Relaxed structures: ScOBr on HfS3

In the stack, the two sheets are strained by up to about 3% to share a cell.

The stack (Br18Hf14O18S42Sc18), relaxed in r2SCAN+rVV10:
110
Lattice="8.736 0 0 -2.5387 14.574 0 0 0 29.1173" pbc="T T F"
S 1.204 0.157 6.998
S 2.424 1.834 6.992
S 7.08 2.235 6.999
S -0.441 3.916 6.991
S 4.219 4.319 6.997
S 5.44 5.997 6.992
S 1.363 6.399 6.998
S 2.58 8.079 6.991
S 7.241 8.483 6.997
S -0.276 10.161 6.993
S 4.38 10.566 6.998
S 5.604 12.24 6.991
S 1.525 12.647 6.997
S 2.745 14.325 6.993
Hf 0.385 2.038 8.563
Hf 6.261 4.119 8.564
Hf 3.403 6.201 8.563
Hf 0.545 8.283 8.563
Hf 6.422 10.364 8.563
Hf 3.564 12.447 8.563
Hf 0.706 14.53 8.563
S 4.754 2.039 9.449
S 1.893 4.118 9.448
S -0.963 6.203 9.446
S 4.911 8.283 9.444
S 2.054 10.364 9.444
S -0.804 12.447 9.446
S 5.072 14.527 9.447
S 1.815 0.997 10.426
S 7.693 3.079 10.426
S 4.833 5.162 10.425
S 1.975 7.243 10.428
S -0.884 9.324 10.427
S 4.992 11.407 10.426
S 2.135 13.489 10.426
Hf 6.182 0.996 11.311
Hf 3.325 3.081 11.311
Hf 0.468 5.164 11.31
Hf 6.343 7.245 11.307
Hf 3.483 9.324 11.306
Hf 0.623 11.404 11.308
Hf -2.234 13.486 11.31
S 8.229 0.796 12.861
S 4.138 1.203 12.869
S 5.366 2.876 12.89
S 1.286 3.285 12.888
S 2.509 4.961 12.877
S 7.163 5.36 12.856
S -0.359 7.042 12.891
S 4.308 7.447 12.879
S 5.522 9.128 12.866
S 1.451 9.524 12.879
S 2.659 11.21 12.865
S -1.41 11.612 12.886
S -0.189 13.29 12.872
S 4.466 13.695 12.896
Br 4.682 0.164 16.312
Br 8.277 1.796 16.318
Br 3.145 3.406 16.306
Br 6.738 5.026 16.325
Br 1.61 6.649 16.304
Br 5.213 8.263 16.326
Br 0.066 9.89 16.308
Br 3.684 11.504 16.316
Br -1.469 13.13 16.315
Sc 0.31 0.172 18.286
Sc 3.91 1.789 18.282
Sc 7.511 3.408 18.288
Sc 2.377 5.029 18.281
Sc 5.976 6.646 18.291
Sc 0.84 8.267 18.281
Sc 4.443 9.888 18.287
Sc -0.695 11.504 18.284
Sc 2.907 13.124 18.285
O 2.11 0.981 18.936
O 5.71 2.597 18.937
O 0.577 4.219 18.937
O 4.175 5.837 18.938
O -0.959 7.457 18.938
O 2.64 9.077 18.935
O 6.243 10.696 18.939
O 1.106 12.314 18.936
O 4.707 13.934 18.938
O 4.677 0.169 19.483
O 8.278 1.79 19.487
O 3.144 3.409 19.481
O 6.743 5.027 19.489
O 1.608 6.647 19.48
O 5.208 8.268 19.487
O 0.073 9.885 19.482
O 3.674 11.506 19.486
O -1.461 13.125 19.483
Sc 6.477 0.98 20.136
Sc 1.344 2.6 20.136
Sc 4.942 4.217 20.137
Sc -0.192 5.837 20.136
Sc 3.409 7.458 20.136
Sc 7.009 9.077 20.138
Sc 1.873 10.695 20.135
Sc 5.476 12.315 20.137
Sc 0.338 13.934 20.136
Br 2.112 0.979 22.107
Br 5.71 2.599 22.107
Br 0.576 4.218 22.107
Br 4.176 5.838 22.107
Br -0.959 7.458 22.108
Br 2.642 9.077 22.107
Br 6.241 10.696 22.108
Br 1.106 12.314 22.107
Br 4.707 13.935 22.107
